Relaxed surfaces of Sr2Ni9Zn (Cmmm)

Miller indices refer to the conventional cell with roughly a = 5.0 Å, b = 8.8 Å, c = 7.8 Å. A slab's termination, or an adsorbate's site, needn't be the most stable one. Unless it was free, the lattice is the bulk crystal's, which may come from another functional.

A (010) slab (27 Ni, 6 Sr and 3 Zn atoms, net moment 13.4 μB), relaxed in r2SCAN with the first 12 atoms held:
36
Lattice="4.9986 0 0 0 7.8201 0 0 0 27.133" pbc="T T F"
Ni 0 0 12.127
Sr 2.499 1.89 12.127
Zn 0 3.91 12.127
Sr 2.499 5.93 12.127
Ni 0 1.94 13.675
Ni 0 5.88 13.675
Ni 1.25 0 14.34
Ni 3.749 0 14.34
Ni 1.25 3.91 14.34
Ni 3.749 3.91 14.34
Ni 2.499 1.94 15.006
Ni 2.499 5.88 15.006
Sr 0 1.88 7.535
Sr 0 5.94 7.535
Zn 2.499 3.91 7.829
Ni 2.499 0 7.968
Ni 2.499 1.938 9.264
Ni 2.499 5.882 9.264
Ni 1.213 0 9.949
Ni 3.786 0 9.949
Ni 1.205 3.91 9.858
Ni 3.794 3.91 9.858
Ni 0 1.959 10.502
Ni 0 5.861 10.502
Ni 2.499 0 16.605
Sr 0 1.9 16.55
Zn 2.499 3.91 16.589
Sr 0 5.92 16.55
Ni 2.499 1.939 18.458
Ni 2.499 5.881 18.458
Ni 1.221 0 18.719
Ni 3.777 0 18.719
Ni 1.231 3.91 18.721
Ni 3.768 3.91 18.721
Ni 0 1.96 19.314
Ni 0 5.86 19.314

A (110) slab (27 Ni, 6 Sr and 3 Zn atoms, net moment 13.8 μB), relaxed in r2SCAN with the first 12 atoms held:
36
Lattice="5.0837 0 0 0 7.8201 0 0 0 27.0428" pbc="T T F"
Ni 0.084 0 12.053
Sr 2.626 1.89 12.053
Ni 0.084 3.91 12.053
Sr 2.626 5.93 12.053
Ni 0.05 1.94 13.468
Ni 0.05 5.88 13.468
Ni 1.397 0 14.229
Ni 3.939 0 14.229
Zn 1.397 3.91 14.229
Ni 3.939 3.91 14.229
Ni 2.745 1.94 14.99
Ni 2.745 5.88 14.99
Sr 0.003 1.931 7.515
Sr 0.003 5.889 7.515
Ni 2.58 0 7.884
Ni 2.515 3.91 7.896
Ni 2.503 1.94 9.136
Ni 2.503 5.88 9.136
Ni 1.266 0 9.854
Ni 3.915 0 9.861
Ni 1.27 3.91 9.877
Zn 3.881 3.91 9.88
Ni 0.116 1.94 10.574
Ni 0.116 5.88 10.574
Ni 2.715 0 16.449
Sr 0.168 1.912 16.381
Sr 0.168 5.908 16.381
Ni 2.694 3.91 16.459
Ni 2.713 1.938 18.146
Ni 2.713 5.882 18.146
Ni 1.468 0 18.501
Ni 4.074 0 18.511
Ni 1.448 3.91 18.522
Zn 4.002 3.91 18.734
Ni 0.307 1.922 19.147
Ni 0.307 5.898 19.147

A (101) slab (45 Ni, 10 Sr and 5 Zn atoms, net moment 22.2 μB), relaxed in r2SCAN with the first 14 atoms held:
60
Lattice="8.8538 0 0 0 9.2811 0 0 0 25.9292" pbc="T T F"
Zn 0 0.744 11.912
Ni 4.427 5.384 11.912
Sr 0 3.792 12.93
Ni 2.213 1.417 12.965
Ni 6.64 1.417 12.965
Ni 2.879 3.749 12.957
Ni 5.975 3.749 12.957
Ni 2.213 6.057 12.965
Ni 6.64 6.057 12.965
Sr 4.427 8.323 13
Ni 1.548 8.365 12.972
Ni 7.306 8.365 12.972
Zn 4.427 2.09 14.018
Ni 0 6.73 14.018
Zn 0 7.293 7.887
Sr 0 1.218 8.23
Sr 4.427 5.626 8.325
Ni 2.788 1.172 8.938
Ni 6.066 1.172 8.938
Ni 2.091 3.442 8.87
Ni 6.763 3.442 8.87
Ni 1.521 5.761 8.932
Ni 7.333 5.761 8.932
Ni 2.127 8.11 8.852
Ni 6.727 8.11 8.852
Zn 4.427 8.697 9.635
Ni 0 4.041 9.804
Ni 2.991 6.923 10.724
Ni 5.863 6.923 10.724
Ni 1.506 2.319 10.784
Ni 7.348 2.319 10.784
Sr 4.427 2.48 10.84
Ni 2.222 0.017 10.893
Ni 6.632 0.017 10.893
Ni 2.23 4.693 10.892
Ni 6.624 4.693 10.892
Sr 0 7.016 10.97
Sr 0 0.379 15.024
Ni 2.228 2.799 15.031
Ni 6.626 2.799 15.031
Sr 4.427 5.091 15.013
Ni 1.469 5.182 15.135
Ni 7.385 5.182 15.135
Ni 2.214 7.43 15.067
Ni 6.639 7.43 15.067
Ni 2.98 0.528 15.209
Ni 5.874 0.528 15.209
Zn 0 3.432 16.209
Ni 4.427 8.108 16.203
Ni 1.595 1.72 17.035
Ni 7.259 1.72 17.035
Ni 2.209 4.062 17.021
Ni 6.645 4.062 17.021
Ni 2.949 6.374 17.037
Ni 5.904 6.374 17.037
Ni 2.152 8.668 17.085
Ni 6.702 8.668 17.085
Sr 0 6.437 17.607
Sr 4.427 1.701 17.681
Ni 0 0.232 17.892

A (021) slab (27 Ni, 6 Sr and 3 Zn atoms, net moment 13.2 μB), relaxed in r2SCAN with the first 12 atoms held:
36
Lattice="4.9986 0 0 2.4993 8.9861 0 0 0 26.3388" pbc="T T F"
Ni 4.999 7.469 11.552
Zn 2.499 0.959 11.929
Ni 3.749 5.452 11.929
Ni 6.248 5.452 11.929
Ni 2.499 3.435 12.305
Sr 2.499 8.187 12.924
Ni 4.999 4.091 13.464
Ni 1.25 2.049 13.855
Ni 3.749 2.049 13.855
Ni 4.999 6.543 13.855
Ni 2.499 0.007 14.246
Sr 2.499 4.898 14.786
Ni 2.499 5.429 8.025
Zn 2.499 7.935 8.146
Ni 1.251 3.399 8.193
Ni 3.747 3.399 8.193
Ni 4.999 1.352 8.557
Sr 4.999 6.129 8.9
Ni 2.499 1.745 9.284
Ni 3.745 8.863 10.039
Ni 6.252 8.863 10.039
Ni 2.499 4.289 10.056
Ni 2.499 6.733 10.314
Sr 4.999 2.72 10.947
Ni 4.999 0.672 15.373
Zn 4.999 3.137 15.752
Ni 3.768 7.624 15.796
Ni 6.229 7.624 15.796
Ni 4.999 5.637 16.237
Sr 2.499 1.413 16.88
Ni 2.499 6.213 17.315
Ni 2.499 8.689 17.513
Ni 1.248 4.196 17.642
Ni 3.75 4.196 17.642
Ni 4.999 2.122 17.979
Sr 4.999 6.975 18.792

A (010) slab (54 Ni, 12 Sr and 6 Zn atoms, net moment 27.1 μB), relaxed in r2SCAN:
72
Lattice="4.9986 0 0 0 15.6401 0 0 0 28.6807" pbc="T T F"
Sr 0 9.611 7.556
Sr 0 14.259 7.721
Zn 2.499 11.87 7.848
Ni 2.499 7.744 8.029
Ni 2.499 1.887 9.178
Ni 2.499 9.797 9.209
Ni 2.499 5.823 9.299
Ni 2.499 13.742 9.4
Ni 0 1.914 9.547
Ni 1.259 3.848 9.883
Ni 3.739 3.848 9.883
Ni 1.227 7.826 9.94
Ni 3.771 7.826 9.94
Ni 1.205 11.737 9.871
Ni 3.794 11.737 9.871
Ni 1.249 0.027 10.057
Ni 3.75 0.027 10.057
Ni 0 5.827 10.176
Ni 0 9.768 10.499
Ni 0 13.694 10.541
Sr 2.499 1.913 12.032
Zn 0 3.938 12.042
Sr 2.499 5.931 12.084
Ni 0 7.798 12.105
Sr 2.499 9.7 12.124
Zn 0 11.702 12.141
Sr 2.499 13.688 12.192
Ni 0 15.571 12.199
Ni 0 1.927 13.7
Ni 0 5.87 13.685
Ni 0 9.739 13.717
Ni 0 13.659 13.728
Ni 1.253 3.885 14.275
Ni 3.745 3.885 14.275
Ni 1.246 7.806 14.343
Ni 3.752 7.806 14.343
Ni 1.253 15.626 14.337
Ni 3.746 15.626 14.337
Ni 1.246 11.705 14.406
Ni 3.752 11.705 14.406
Ni 2.499 1.919 14.964
Ni 2.499 5.839 14.953
Ni 2.499 9.747 14.98
Ni 2.499 13.69 14.995
Zn 2.499 3.882 16.539
Sr 0 5.868 16.489
Ni 2.499 7.751 16.482
Sr 0 1.88 16.557
Sr 0 9.733 16.649
Zn 2.499 11.759 16.638
Sr 0 13.751 16.597
Ni 2.499 15.618 16.576
Ni 2.499 5.874 18.139
Ni 2.499 1.947 18.181
Ni 2.499 13.647 18.505
Ni 1.251 7.847 18.624
Ni 3.748 7.847 18.624
Ni 1.272 0.006 18.741
Ni 3.727 0.006 18.741
Ni 1.295 3.917 18.81
Ni 3.704 3.917 18.81
Ni 1.24 11.668 18.798
Ni 3.759 11.668 18.798
Ni 2.499 9.734 19.134
Ni 0 5.922 19.281
Ni 0 13.643 19.382
Ni 0 1.977 19.472
Ni 0 9.707 19.503
Ni 0 15.564 20.651
Zn 0 4.05 20.833
Sr 2.499 6.439 20.959
Sr 2.499 1.791 21.125

A (110) slab (54 Ni, 12 Sr and 6 Zn atoms, net moment 27.1 μB), relaxed in r2SCAN:
72
Lattice="5.0837 0 0 0 15.6401 0 0 0 28.4584" pbc="T T F"
Sr 5.08 1.838 7.541
Sr 5.081 6.216 7.676
Ni 2.495 3.985 7.895
Ni 2.582 15.593 7.96
Ni 2.482 1.979 9.111
Ni 2.504 5.877 9.23
Ni 2.521 9.684 9.292
Ni 2.513 13.729 9.281
Zn 3.864 11.719 9.714
Ni 1.287 0.036 9.884
Ni 3.896 0.048 9.878
Ni 1.269 3.914 9.864
Zn 3.899 3.902 9.856
Ni 1.355 11.709 9.913
Ni 1.345 7.768 9.97
Ni 3.813 7.765 9.969
Ni 0.07 9.726 10.225
Ni 0.086 13.685 10.276
Ni 0.116 1.948 10.619
Ni 0.089 5.868 10.624
Ni 0.072 7.872 12.035
Ni 0.104 11.708 11.977
Ni 0.078 15.577 12.012
Sr 2.625 1.881 12.056
Ni 0.088 3.909 12.06
Sr 2.615 5.902 12.108
Sr 2.613 9.738 12.07
Sr 2.622 13.724 12.052
Ni 0.047 1.91 13.42
Ni 0.044 5.895 13.451
Ni 0.031 9.771 13.506
Ni 0.045 13.669 13.464
Zn 1.39 3.898 14.239
Ni 3.951 3.903 14.245
Ni 1.394 7.815 14.236
Ni 3.933 7.809 14.234
Zn 1.405 11.718 14.22
Ni 3.927 11.723 14.213
Ni 1.401 15.635 14.223
Ni 3.946 15.629 14.224
Ni 2.764 1.951 14.953
Ni 2.75 5.849 14.995
Ni 2.748 9.73 15.038
Ni 2.751 13.715 15.007
Sr 0.18 13.722 16.35
Ni 2.723 0.052 16.424
Sr 0.182 1.918 16.389
Sr 0.173 5.904 16.406
Ni 2.717 7.757 16.446
Sr 0.17 9.702 16.403
Ni 2.707 11.73 16.398
Ni 2.691 3.888 16.481
Ni 2.679 9.768 17.84
Ni 2.706 13.688 17.834
Ni 2.725 1.906 18.234
Ni 2.709 5.865 18.182
Ni 1.44 3.889 18.545
Ni 1.45 15.588 18.489
Ni 4.066 15.585 18.489
Ni 1.508 7.856 18.574
Ni 3.983 7.868 18.58
Ni 1.526 11.734 18.594
Zn 3.98 11.722 18.602
Zn 4.015 3.899 18.744
Ni 0.274 1.864 19.166
Ni 0.282 5.909 19.177
Ni 0.291 13.697 19.228
Ni 0.313 9.799 19.347
Ni 0.213 7.773 20.498
Ni 0.3 11.805 20.564
Sr 2.798 14.036 20.782
Sr 2.799 9.659 20.917
